Relaxed structures: Fm-3m KF(100) on P-3m1 La2O2Se(01-11)

10 cells of KF(100) on 4 of La2O2Se(01-11), with [01-3] along [2-1-10]; the film is strained by −2.3% and −4.4% in the plane and +1.4% along its normal. The learned potential PET-MAD placed the film on the substrate, for up to three pairs of terminations. DFT then relaxed up to 6 Å on each side of the interface, with the rest of the substrate held and the rest of the film rigid, and the same atoms of each slab alone.

The interface (70 F, 70 K, 48 La, 48 O and 24 Se atoms), relaxed in r2SCAN+rVV10:
260
Lattice="-8.148 0 0 0 -15.9508 0 0 0 50.4" pbc="T T F"
O -4.077 -12.651 7.293
O -0.003 -12.651 7.293
O -6.114 -4.675 7.293
O -2.04 -4.675 7.293
La -6.117 -13.712 7.817
La -2.043 -13.712 7.817
Se -6.113 -8.196 7.777
Se -2.039 -8.196 7.777
La -4.08 -5.737 7.817
La -0.006 -5.737 7.817
Se -4.076 -0.221 7.777
Se -0.002 -0.221 7.777
La -4.076 -10.547 8.203
La -0.002 -10.547 8.203
La -6.113 -2.572 8.203
La -2.039 -2.572 8.203
O -6.112 -11.566 8.971
O -2.038 -11.566 8.971
O -4.074 -3.591 8.971
O 0 -3.591 8.971
O -6.113 -14.234 10.16
O -2.039 -14.234 10.16
O -4.076 -6.259 10.16
O -0.002 -6.259 10.16
La -4.078 -15.315 10.913
La -0.004 -15.315 10.913
La -6.115 -7.34 10.913
La -2.041 -7.34 10.913
Se -4.076 -9.7 11.108
Se -0.002 -9.7 11.108
Se -6.113 -1.725 11.108
Se -2.039 -1.725 11.108
La -6.112 -12.088 11.275
La -2.038 -12.088 11.275
La -4.075 -4.112 11.275
La -0.001 -4.112 11.275
O -4.074 -13.162 11.998
O 0 -13.162 11.998
O -6.111 -5.186 11.998
O -2.037 -5.186 11.998
O -4.074 -15.79 13.325
O 0 -15.79 13.325
O -6.111 -7.814 13.325
O -2.037 -7.814 13.325
La -4.074 -8.9 14.101
La 0 -8.9 14.101
La -6.111 -0.924 14.101
La -2.037 -0.924 14.101
Se -6.111 -11.268 14.244
Se -2.037 -11.268 14.244
Se -4.074 -3.293 14.244
Se 0 -3.293 14.244
La -4.074 -13.637 14.387
La 0 -13.637 14.387
La -6.111 -5.662 14.387
La -2.037 -5.662 14.387
O -6.111 -14.723 15.163
O -2.037 -14.723 15.163
O -4.074 -6.747 15.163
O 0 -6.747 15.163
O -4.074 -9.375 16.489
O 0 -9.375 16.489
O -6.111 -1.4 16.489
O -2.037 -1.4 16.489
La -6.111 -10.461 17.265
La -2.037 -10.461 17.265
La -4.074 -2.485 17.265
La 0 -2.485 17.265
Se -4.074 -12.829 17.408
Se 0 -12.829 17.408
Se -6.111 -4.854 17.408
Se -2.037 -4.854 17.408
La -6.111 -15.198 17.551
La -2.037 -15.198 17.551
La -4.074 -7.222 17.551
La 0 -7.222 17.551
O -6.111 -8.308 18.327
O -2.037 -8.308 18.327
O -4.074 -0.333 18.327
O 0 -0.333 18.327
O -6.124 -10.931 19.646
O -2.055 -10.933 19.645
O -4.046 -2.939 19.648
O -8.14 -2.946 19.651
La -4.089 -12.006 20.41
La -0.034 -12.011 20.407
La -6.07 -4.043 20.368
La -2.027 -4.023 20.406
Se -8.133 -6.401 20.509
Se -6.128 -14.386 20.552
Se -2.05 -14.394 20.584
Se -4.056 -6.414 20.571
La -6.122 -8.784 20.736
La -2.052 -8.78 20.729
La -0.004 -0.803 20.748
La -4.045 -0.794 20.756
O -0.006 -9.866 21.488
O -4.106 -9.842 21.497
O -6.095 -1.882 21.478
O -2.011 -1.877 21.53
O -4.169 -12.524 22.731
O -6.012 -4.579 22.676
O -1.972 -4.559 22.734
O -0.084 -12.543 22.75
La -6.173 -13.518 23.429
La -8.058 -5.61 23.368
La -2.148 -13.555 23.606
La -3.944 -5.586 23.589
Se -1.984 -7.947 23.703
La -6.036 -2.451 23.773
Se -4.109 -15.924 23.894
La -0.118 -10.39 23.872
La -4.169 -10.309 23.885
Se -6.138 -7.904 23.909
La -1.931 -2.446 23.938
Se -8.117 -15.925 23.986
O -6.228 -11.425 24.447
O -2.172 -11.375 24.363
O -8.028 -3.558 24.4
O -4.012 -3.42 24.392
F -2.392 -13.757 26.093
F -3.063 -5.786 26.073
F -4.12 -9.344 26.429
F -1.491 -2.565 26.639
F -0.717 -10.505 26.765
K -1.896 -8.171 26.828
K -5.152 -14.747 26.947
K -8.094 -12.949 26.868
K -5.333 -6.728 26.9
K -0.482 -4.95 26.874
K -2.005 -0.134 26.921
K -3.144 -11.562 27.031
K -6.504 -9.827 26.984
K -3.823 -3.497 27.048
F -6.216 -4.285 27.122
K -7.072 -1.804 27.051
F -5.62 -12.295 27.321
F -7.718 -7.346 27.251
F -4.548 -1.144 27.317
F -7.645 -15.335 27.381
F -5.146 -6.678 29.626
F -0.293 -12.943 29.66
F -3.414 -11.399 29.729
K -0.99 -10.539 29.666
F -6.725 -9.785 29.741
K -4.323 -9.066 29.718
F -1.952 -8.205 29.659
K -7.637 -7.389 29.738
F -0.404 -4.993 29.665
K -6.075 -4.269 29.694
K -1.205 -2.6 29.689
F -1.956 -0.221 29.71
K -7.598 -15.365 29.821
F -5.097 -14.606 29.764
K -2.693 -13.803 29.787
K -5.931 -12.222 29.779
K -2.765 -5.849 29.787
F -3.597 -3.509 29.762
F -6.919 -1.879 29.763
K -4.43 -1.092 29.792
F -7.621 -15.396 32.415
K -5.176 -14.598 32.415
F -2.732 -13.801 32.415
K -0.288 -13.003 32.415
F -5.991 -12.206 32.415
K -3.547 -11.408 32.415
F -1.102 -10.61 32.415
K -6.806 -9.813 32.415
F -4.362 -9.015 32.415
K -1.917 -8.218 32.415
F -7.621 -7.42 32.415
K -5.176 -6.623 32.415
F -2.732 -5.825 32.415
K -0.288 -5.028 32.415
F -5.991 -4.23 32.415
K -3.547 -3.433 32.415
F -1.102 -2.635 32.415
K -6.806 -1.838 32.415
F -4.362 -1.04 32.415
K -1.917 -0.242 32.415
K -7.621 -15.396 35.089
F -5.176 -14.598 35.089
K -2.732 -13.801 35.089
F -0.288 -13.003 35.089
K -5.991 -12.206 35.089
F -3.547 -11.408 35.089
K -1.102 -10.61 35.089
F -6.806 -9.813 35.089
K -4.362 -9.015 35.089
F -1.917 -8.218 35.089
K -7.621 -7.42 35.089
F -5.176 -6.623 35.089
K -2.732 -5.825 35.089
F -0.288 -5.028 35.089
K -5.991 -4.23 35.089
F -3.547 -3.433 35.089
K -1.102 -2.635 35.089
F -6.806 -1.838 35.089
K -4.362 -1.04 35.089
F -1.917 -0.242 35.089
F -7.621 -15.396 37.763
K -5.176 -14.598 37.763
F -2.732 -13.801 37.763
K -0.288 -13.003 37.763
F -5.991 -12.206 37.763
K -3.547 -11.408 37.763
F -1.102 -10.61 37.763
K -6.806 -9.813 37.763
F -4.362 -9.015 37.763
K -1.917 -8.218 37.763
F -7.621 -7.42 37.763
K -5.176 -6.623 37.763
F -2.732 -5.825 37.763
K -0.288 -5.028 37.763
F -5.991 -4.23 37.763
K -3.547 -3.433 37.763
F -1.102 -2.635 37.763
K -6.806 -1.838 37.763
F -4.362 -1.04 37.763
K -1.917 -0.242 37.763
K -7.612 -15.389 40.441
F -5.17 -14.591 40.447
K -2.723 -13.794 40.441
F -0.281 -12.995 40.447
K -5.983 -12.199 40.441
F -3.541 -11.4 40.447
K -1.094 -10.604 40.441
F -6.8 -9.805 40.447
K -4.353 -9.008 40.441
F -1.911 -8.21 40.447
K -7.612 -7.413 40.441
F -5.17 -6.615 40.447
K -2.723 -5.818 40.441
F -0.281 -5.02 40.447
K -5.983 -4.223 40.441
F -3.541 -3.425 40.447
K -1.094 -2.628 40.441
F -6.8 -1.83 40.447
K -4.353 -1.033 40.441
F -1.911 -0.235 40.447
F -7.622 -15.397 43.098
K -5.177 -14.599 43.122
F -2.734 -13.802 43.098
K -0.288 -13.004 43.122
F -5.993 -12.206 43.098
K -3.547 -11.409 43.122
F -1.104 -10.611 43.098
K -6.806 -9.814 43.122
F -4.363 -9.016 43.098
K -1.918 -8.219 43.122
F -7.622 -7.421 43.098
K -5.177 -6.624 43.122
F -2.734 -5.826 43.098
K -0.288 -5.029 43.122
F -5.993 -4.231 43.098
K -3.547 -3.434 43.122
F -1.104 -2.636 43.098
K -6.806 -1.839 43.122
F -4.363 -1.041 43.098
K -1.918 -0.243 43.122

The strained slab of Fm-3m KF(100) alone (70 F and 70 K atoms), relaxed in r2SCAN+rVV10:
140
Lattice="-8.148 0 0 0 -15.9508 0 0 0 30.24" pbc="T T F"
F -7.618 -15.376 7.109
K -5.171 -14.581 7.084
F -2.728 -13.785 7.113
K -0.281 -12.986 7.086
F -5.983 -12.188 7.113
K -3.539 -11.391 7.097
F -1.095 -10.595 7.11
K -6.799 -9.799 7.085
F -4.357 -8.999 7.108
K -1.911 -8.204 7.08
F -7.617 -7.407 7.112
K -5.172 -6.607 7.089
F -2.727 -5.81 7.114
K -0.28 -5.011 7.108
F -5.986 -4.213 7.117
K -3.542 -3.418 7.085
F -1.098 -2.619 7.113
K -6.803 -1.819 7.085
F -4.359 -1.023 7.108
K -1.913 -0.226 7.085
K -7.615 -15.377 9.778
F -5.171 -14.576 9.771
K -2.727 -13.782 9.78
F -0.283 -12.985 9.771
K -5.987 -12.186 9.784
F -3.543 -11.387 9.771
K -1.095 -10.593 9.779
F -6.802 -9.793 9.769
K -4.357 -8.993 9.777
F -1.915 -8.198 9.767
K -7.618 -7.403 9.778
F -5.175 -6.604 9.773
K -2.728 -5.807 9.781
F -0.288 -5.009 9.776
K -5.985 -4.211 9.783
F -3.543 -3.413 9.771
K -1.098 -2.617 9.781
F -6.802 -1.818 9.771
K -4.357 -1.019 9.776
F -1.913 -0.224 9.772
F -7.613 -15.378 12.453
K -5.169 -14.58 12.453
F -2.724 -13.782 12.453
K -0.28 -12.985 12.453
F -5.983 -12.187 12.453
K -3.539 -11.39 12.453
F -1.095 -10.592 12.453
K -6.798 -9.795 12.453
F -4.354 -8.997 12.453
K -1.909 -8.2 12.453
F -7.613 -7.402 12.453
K -5.169 -6.605 12.453
F -2.724 -5.807 12.453
K -0.28 -5.01 12.453
F -5.983 -4.212 12.453
K -3.539 -3.414 12.453
F -1.095 -2.617 12.453
K -6.798 -1.819 12.453
F -4.354 -1.022 12.453
K -1.909 -0.224 12.453
K -7.613 -15.378 15.127
F -5.169 -14.58 15.127
K -2.724 -13.782 15.127
F -0.28 -12.985 15.127
K -5.983 -12.187 15.127
F -3.539 -11.39 15.127
K -1.095 -10.592 15.127
F -6.798 -9.795 15.127
K -4.354 -8.997 15.127
F -1.909 -8.2 15.127
K -7.613 -7.402 15.127
F -5.169 -6.605 15.127
K -2.724 -5.807 15.127
F -0.28 -5.01 15.127
K -5.983 -4.212 15.127
F -3.539 -3.414 15.127
K -1.095 -2.617 15.127
F -6.798 -1.819 15.127
K -4.354 -1.022 15.127
F -1.909 -0.224 15.127
F -7.613 -15.378 17.802
K -5.169 -14.58 17.802
F -2.724 -13.782 17.802
K -0.28 -12.985 17.802
F -5.983 -12.187 17.802
K -3.539 -11.39 17.802
F -1.095 -10.592 17.802
K -6.798 -9.795 17.802
F -4.354 -8.997 17.802
K -1.909 -8.2 17.802
F -7.613 -7.402 17.802
K -5.169 -6.605 17.802
F -2.724 -5.807 17.802
K -0.28 -5.01 17.802
F -5.983 -4.212 17.802
K -3.539 -3.414 17.802
F -1.095 -2.617 17.802
K -6.798 -1.819 17.802
F -4.354 -1.022 17.802
K -1.909 -0.224 17.802
K -7.604 -15.371 20.479
F -5.162 -14.572 20.486
K -2.716 -13.776 20.479
F -0.274 -12.977 20.486
K -5.975 -12.18 20.479
F -3.533 -11.382 20.486
K -1.086 -10.585 20.479
F -6.792 -9.787 20.486
K -4.345 -8.99 20.479
F -1.903 -8.192 20.486
K -7.604 -7.395 20.479
F -5.162 -6.597 20.486
K -2.716 -5.8 20.479
F -0.274 -5.002 20.486
K -5.975 -4.205 20.479
F -3.533 -3.407 20.486
K -1.086 -2.61 20.479
F -6.792 -1.812 20.486
K -4.345 -1.015 20.479
F -1.903 -0.217 20.486
F -7.615 -15.378 23.136
F -2.726 -13.783 23.136
F -5.985 -12.188 23.136
F -1.096 -10.593 23.136
F -4.356 -8.998 23.136
F -7.615 -7.403 23.136
F -2.726 -5.808 23.136
F -5.985 -4.213 23.136
F -1.096 -2.618 23.136
F -4.356 -1.023 23.136
K -5.169 -14.581 23.16
K -0.28 -12.986 23.16
K -3.539 -11.391 23.16
K -6.799 -9.796 23.16
K -1.91 -8.201 23.16
K -5.169 -6.606 23.16
K -0.28 -5.011 23.16
K -3.539 -3.416 23.16
K -6.799 -1.82 23.16
K -1.91 -0.225 23.16
